Relaxed structures: Fm-3m ZrC(100) on Fm-3m CaO(100)

5 cells of ZrC(100) on 5 of CaO(100), with [03-1] along [01-3]; the film is strained by +1.9% and +1.9% in the plane and −0.6% along its normal. The learned potential PET-MAD placed the film on the substrate, for up to three pairs of terminations. DFT then relaxed up to 6 Å on each side of the interface, with the rest of the substrate held and the rest of the film rigid, and the same atoms of each slab alone.

The interface (25 C, 40 Ca, 40 O and 25 Zr atoms), relaxed in r2SCAN+rVV10:
130
Lattice="3.3892 6.7783 0 -6.7783 3.3892 0 0 0 43.2" pbc="T T F"
Ca -1.694 1.692 7.103
O -3.39 3.386 7.134
O -0.001 3.386 7.134
Ca -5.083 5.081 7.103
Ca -1.694 5.081 7.103
Ca 1.696 5.081 7.103
O -3.39 6.775 7.134
O -0.001 6.775 7.134
O 3.389 6.775 7.134
Ca -1.694 8.47 7.103
O -1.695 1.694 9.479
Ca -6.778 3.388 9.469
Ca -3.389 3.388 9.469
Ca 0.001 3.388 9.469
O -5.085 5.084 9.479
O -1.695 5.084 9.479
O 1.694 5.084 9.479
Ca -3.389 6.777 9.469
Ca 0.001 6.777 9.469
O -1.695 8.473 9.479
O 0 0 11.861
Ca -1.695 1.695 11.861
O -3.389 3.389 11.861
O 0 3.389 11.861
Ca -5.084 5.084 11.861
Ca -1.695 5.084 11.861
Ca 1.695 5.084 11.861
O -3.389 6.778 11.861
O 0 6.778 11.861
Ca -1.695 8.473 11.861
Ca 0 0 14.258
O -1.695 1.695 14.258
Ca -3.389 3.389 14.258
Ca 0 3.389 14.258
O -5.084 5.084 14.258
O -1.695 5.084 14.258
O 1.695 5.084 14.258
Ca -3.389 6.778 14.258
Ca 0 6.778 14.258
O -1.695 8.473 14.258
O 0 0 16.654
Ca -1.695 1.695 16.654
O -3.389 3.389 16.654
O 0 3.389 16.654
Ca -5.084 5.084 16.654
Ca -1.695 5.084 16.654
Ca 1.695 5.084 16.654
O -3.389 6.778 16.654
O 0 6.778 16.654
Ca -1.695 8.473 16.654
Ca 0 0 19.05
O -1.695 1.695 19.05
Ca -3.389 3.389 19.05
Ca 0 3.389 19.05
O -5.084 5.084 19.05
O -1.695 5.084 19.05
O 1.695 5.084 19.05
Ca -3.389 6.778 19.05
Ca 0 6.778 19.05
O -1.695 8.473 19.05
Ca -1.676 1.708 21.447
O 0 3.39 21.399
Ca -5.096 5.102 21.447
Ca -1.682 5.066 21.447
Ca 1.677 5.072 21.447
Ca -1.694 8.473 21.37
O -3.428 3.36 21.465
O -3.349 6.809 21.465
O -0.03 6.818 21.466
O -3.359 10.129 21.465
O -1.643 1.675 23.721
O -1.714 5.034 23.721
O -5.064 5.136 23.72
O 1.644 5.104 23.721
Ca -3.419 3.436 23.833
Ca -3.358 6.733 23.833
Ca 3.343 6.749 23.833
Ca 0.046 6.81 23.833
Ca 0 3.39 23.901
O -1.694 8.475 24.35
Zr -1.693 8.477 26.598
C 0.001 3.394 26.846
C -4.702 4.068 26.832
C 2.716 5.469 26.832
C -2.074 6.11 26.832
C 0.675 8.098 26.832
Zr -0.387 1.041 26.935
Zr -2.352 3.782 26.935
Zr 0.389 5.748 26.936
Zr -4.424 6.396 26.936
C -0.331 1.019 29.132
C -2.374 3.726 29.132
Zr -4.749 4.032 29.143
C 0.333 5.769 29.132
Zr -2.028 6.146 29.143
C -4.402 6.452 29.132
Zr 0.639 8.144 29.143
Zr -4.026 8.812 29.143
Zr 0.001 3.394 29.166
C -1.693 8.478 29.16
Zr -0.338 1.022 31.481
C -2.71 1.361 31.481
C 0.001 3.395 31.481
Zr -2.372 3.734 31.481
C -4.744 4.072 31.481
C 2.712 5.428 31.481
Zr 0.34 5.767 31.481
C -2.033 6.106 31.481
Zr -4.405 6.445 31.481
Zr -1.694 8.478 31.481
C -0.341 1.02 33.821
Zr -2.712 1.362 33.787
Zr 0 3.396 33.787
C -2.374 3.732 33.821
Zr -4.745 4.074 33.787
Zr 2.711 5.429 33.787
C 0.337 5.765 33.821
Zr -2.034 6.107 33.787
C -4.408 6.443 33.821
C -1.696 8.477 33.821
Zr -0.342 1.021 36.057
C -2.709 1.358 36.126
C 0.002 3.391 36.126
Zr -2.375 3.732 36.057
C -4.743 4.069 36.126
C 2.713 5.425 36.126
Zr 0.336 5.766 36.057
C -2.032 6.103 36.126
Zr -4.409 6.444 36.057
Zr -1.697 8.477 36.057

The strained slab of Fm-3m ZrC(100) alone (25 C and 25 Zr atoms), relaxed in r2SCAN+rVV10:
50
Lattice="3.3892 6.7783 0 -6.7783 3.3892 0 0 0 22.4" pbc="T T F"
Zr -0.336 1.024 6.617
C -2.708 1.363 6.583
C 0.003 3.396 6.583
Zr -2.369 3.735 6.617
C -4.742 4.074 6.583
C 2.714 5.43 6.583
Zr 0.342 5.769 6.617
C -2.03 6.107 6.583
Zr -4.403 6.446 6.617
Zr -1.691 8.48 6.617
C -0.336 1.024 8.851
Zr -2.708 1.363 8.872
Zr 0.003 3.396 8.872
C -2.369 3.735 8.851
Zr -4.742 4.074 8.872
Zr 2.714 5.43 8.872
C 0.342 5.769 8.851
Zr -2.031 6.108 8.872
C -4.403 6.446 8.851
C -1.692 8.48 8.851
Zr -0.336 1.024 11.201
C -2.708 1.363 11.201
C 0.003 3.396 11.201
Zr -2.369 3.735 11.201
C -4.742 4.074 11.201
C 2.714 5.43 11.201
Zr 0.342 5.769 11.201
C -2.031 6.108 11.201
Zr -4.403 6.447 11.201
Zr -1.692 8.48 11.201
C -0.339 1.022 13.542
Zr -2.71 1.364 13.507
Zr 0.002 3.397 13.507
C -2.372 3.733 13.542
Zr -4.743 4.075 13.507
Zr 2.713 5.431 13.507
C 0.339 5.767 13.542
Zr -2.032 6.109 13.507
C -4.406 6.445 13.542
C -1.694 8.478 13.542
Zr -0.34 1.023 15.777
C -2.708 1.36 15.846
C 0.004 3.393 15.846
Zr -2.373 3.734 15.777
C -4.741 4.071 15.846
Zr 0.338 5.768 15.777
C -2.03 6.104 15.846
Zr -4.407 6.445 15.777
Zr -1.695 8.479 15.777
C -4.063 8.816 15.846
